Relaxed structures from a DFT study of Mg on Si's site next to N on O's site in SiO2 (P3221)

They can include metastable forms, forms that only their symmetry keeps from distorting, and reference structures, such as a clean host or a free molecule. Many lattices were held, and may come from another functional. Learned potentials proposed many of the starting structures, and made any amorphous part.

A supercell with the defect (1 Mg, 1 N, 95 O and 47 Si atoms, charge -1, net moment 2 μB), relaxed in HSE06:
144
Lattice="-12.2981 4.2602 0 -2.4596 -12.7805 0 7.3788 4.2602 10.8321" pbc="T T T"
Si -10.998 -2.071 -0.001
Si -8.448 -6.291 0.058
O -6.937 -6.039 0.578
O -2.168 -5.997 0.575
O -11.499 -5.782 0.642
O -4.637 -1.78 0.644
O -7.102 2.503 0.613
O -4.661 -10.277 0.683
O -9.557 -1.797 0.667
O -12.026 2.506 0.662
O -2.181 -2.512 1.144
O -9.55 1.755 1.121
O -4.65 1.771 1.142
N -2.123 -11.005 1.229
O -4.544 -6.767 1.204
O -12.016 -2.532 1.153
O -7.088 -2.5 1.153
O -9.254 -6.811 1.355
Si -1.188 -6.528 1.743
Si -10.788 -6.481 1.834
Si -6.016 -6.527 1.81
Si -8.535 -2.267 1.821
Si -3.634 -2.287 1.8
Si -10.985 2.019 1.791
Si -6.105 2.026 1.782
Si -3.731 -10.759 1.89
O -11.453 -7.87 2.385
O -1.702 -7.884 2.443
O -6.606 0.646 2.439
O -6.549 -7.902 2.464
O -4.136 -3.658 2.475
O -9.014 -3.646 2.492
O -11.49 0.645 2.462
O -1.764 0.628 2.504
O -1.097 -5.381 2.889
O 1.404 -1.089 2.914
O -6.013 3.152 2.933
O -3.589 -9.637 3.027
O -6.004 -5.403 2.972
O -3.583 -1.174 2.97
O -8.451 -1.132 2.966
O -10.741 -5.528 3.162
Si -9.936 4.312 3.536
Si -7.521 -8.512 3.6
Si -2.61 -8.493 3.616
Si -5.079 -4.265 3.639
Si -0.153 -4.275 3.577
Si -7.513 0.01 3.609
Si -9.889 -4.285 3.69
Si -2.679 -0.04 3.656
O -3.538 -7.348 4.244
O -1.077 -3.135 4.244
O 1.404 1.182 4.185
O -8.436 -7.372 4.267
O -10.866 -3.161 4.306
O -6.003 -3.119 4.287
O -8.45 1.145 4.261
O -3.62 1.081 4.314
O 0.762 -4.928 4.733
O -6.544 -0.607 4.74
O -9.049 3.669 4.722
O -1.678 -9.129 4.771
O -4.162 -4.889 4.811
O -8.897 -4.821 4.85
O -1.707 -0.654 4.78
O -4.146 3.6 4.754
Si -8.486 -6.263 5.438
Si -3.614 -6.267 5.434
Si 1.315 -6.27 5.426
Si -6.07 -1.982 5.439
Si -1.159 -2.029 5.416
Si -8.54 2.297 5.389
Si 1.294 2.252 5.389
Si -3.67 2.23 5.451
O -7.093 2.583 6.031
O -7.027 -6.106 6.085
O -2.155 -6.016 6.063
O -4.615 -1.772 6.1
O -9.556 -1.707 6.094
O 0.289 -1.746 6.056
O -2.213 2.444 6.099
O 2.726 2.476 6.084
O 2.743 -2.455 6.541
O 0.257 1.716 6.505
O -4.584 -6.869 6.569
O 0.297 -6.769 6.575
O -2.152 -2.544 6.567
O -7.112 -2.421 6.576
O -4.684 1.762 6.607
O -7.083 6.035 6.56
Si -6.032 -6.634 7.236
Si -1.152 -6.517 7.223
Si -3.608 -2.344 7.235
Si 1.305 -2.224 7.218
Si -1.167 1.948 7.226
Si -6.154 2.014 7.219
Si 3.767 2.005 7.221
Si -8.544 -2.189 7.268
O -4.079 -3.779 7.777
O -6.758 0.65 7.789
O -4.128 4.76 7.842
O -1.671 -7.897 7.869
O 3.243 -7.858 7.87
O 0.776 -3.599 7.867
O -1.658 0.568 7.896
O 3.28 0.632 7.906
O -5.938 -5.561 8.408
O -1.067 -5.395 8.375
O 3.748 -5.339 8.427
O -3.493 -1.243 8.421
O 1.378 -1.094 8.366
O -6.07 3.108 8.404
O -1.048 3.085 8.368
O 3.841 3.145 8.358
Si 2.325 -8.509 9.016
Si -5.105 -4.279 8.962
Si -0.142 -4.247 9.023
Si 2.299 0.037 9.045
Si -5.073 4.205 9.028
Si -0.155 4.258 9.019
Si 4.647 -4.136 9.06
Si -2.57 -0.089 9.071
O -6.058 -3.13 9.398
O 3.641 -2.923 9.516
O 1.34 1.2 9.622
O -1.104 5.392 9.645
O 1.374 -7.395 9.684
O -1.081 -3.145 9.715
O -3.511 1.067 9.681
O -5.967 5.38 9.672
O -4.146 -4.866 10.152
O 0.808 -4.881 10.162
O -1.59 -0.66 10.218
O -4.136 3.566 10.171
O 5.695 3.618 10.175
O 0.773 3.669 10.205
O 3.168 -0.523 10.285
O -6.788 -0.251 10.306
Mg -5.716 -1.741 10.588
Si 1.283 -6.263 10.821
Si 3.73 -1.953 10.802
Si 6.218 2.243 10.822
Si 1.284 2.274 10.824
Si -1.18 6.54 10.787
